Tetragonal ScNi2Al2 from first principles

The starting structure is a guess, made by putting other elements into a known structure and scaling its cell.

Structure relaxed by r2SCAN in our DFT code. Also run on that structure: the hybrid HSE06 (our DFT code). Relaxed separately: PBEsol (our DFT code) and the machine-learned potential SevenNet-0.

Computing times, on virtual CPUs of a shared AMD EPYC server
Method | k-points | One run
r2SCAN (our DFT code) | 8×8×3 | 30 s on 1 CPU
r2SCAN (GPAW) | 8×8×3 | not given
PBEsol (our DFT code) | 8×8×3 | 25 s on 1 CPU
r2SCAN+rVV10 (our DFT code) | 8×8×3 | 31 s on 1 CPU
r2SCAN-L (VASP) | 8×8×3 | not given
HSE06 (our DFT code) | 8×8×3 | 50 s on 4 CPUs
HSE12s (our DFT code) | 8×8×3 | 63 s on 4 CPUs
SevenNet-0 | n/a | under 1 s on 1 CPU
PBEsol+DMFT (w2dynamics) | 10×10×4 | not given
One run is the wall time to compute the 10-atom cell from scratch, at fixed geometry with those k-points, plus any analysis of its bands, orbitals and charges, which differs between methods. DMFT's k-points and times are for primitive cells, which can have fewer atoms, and one run covers its bands and all the iterations of its loop.

The properties listed below are for a state with no moment on Ni. HSE06 tends to make a metal's bands too wide and its moments too large, so a GGA is often nearer to measurement. The density of states is a broadened average over interpolated bands, and can be 20% or more from the value at the Fermi level itself.

The crystal is tetragonal (P4/nmm). Its primitive cell in POSCAR format:
ScNi2Al2
1.0
3.8093 0 0
0 3.8093 0
0 0 10.3321
Al Sc Ni
4 2 4
Direct
0 0 0.5
0.5 0.5 0.5
0.5 0 0.8674
0 0.5 0.1326
0.5 0 0.2596
0 0.5 0.7404
0 0 0
0.5 0.5 0
0.5 0 0.6431
0 0.5 0.3569

At 0 K, PBEsol finds it unstable against strain.

Property | Method and value
Formation energy (eV/atom) | r2SCAN gives −0.533, PBEsol gives −0.518, SevenNet-0 gives −0.581
Volume per atom (Å³) | r2SCAN gives 14.99, PBEsol gives 14.84, SevenNet-0 gives 15.11
Bulk modulus (GPa) | SevenNet-0 gives 110
Density of states at E_F (states/eV per atom) | r2SCAN gives 0.59, HSE06 gives 0.42, PBEsol gives 0.64
Highest phonon at Γ (cm⁻¹) | PBEsol gives 399, SevenNet-0 gives 354

It has no band gap in r2SCAN, and the states at the Fermi level are mainly Sc d and Ni d. It has none in HSE06 or HSE12s either. Dynamical mean-field theory (PBEsol+DMFT in w2dynamics; U = 8.5 eV and J = 0.93 eV on Ni d) describes the paramagnet at 600 K. Such results depend on U and J. The paramagnet is a Fermi liquid. It has a mass enhancement of 1.1 and no large unscreened d moment.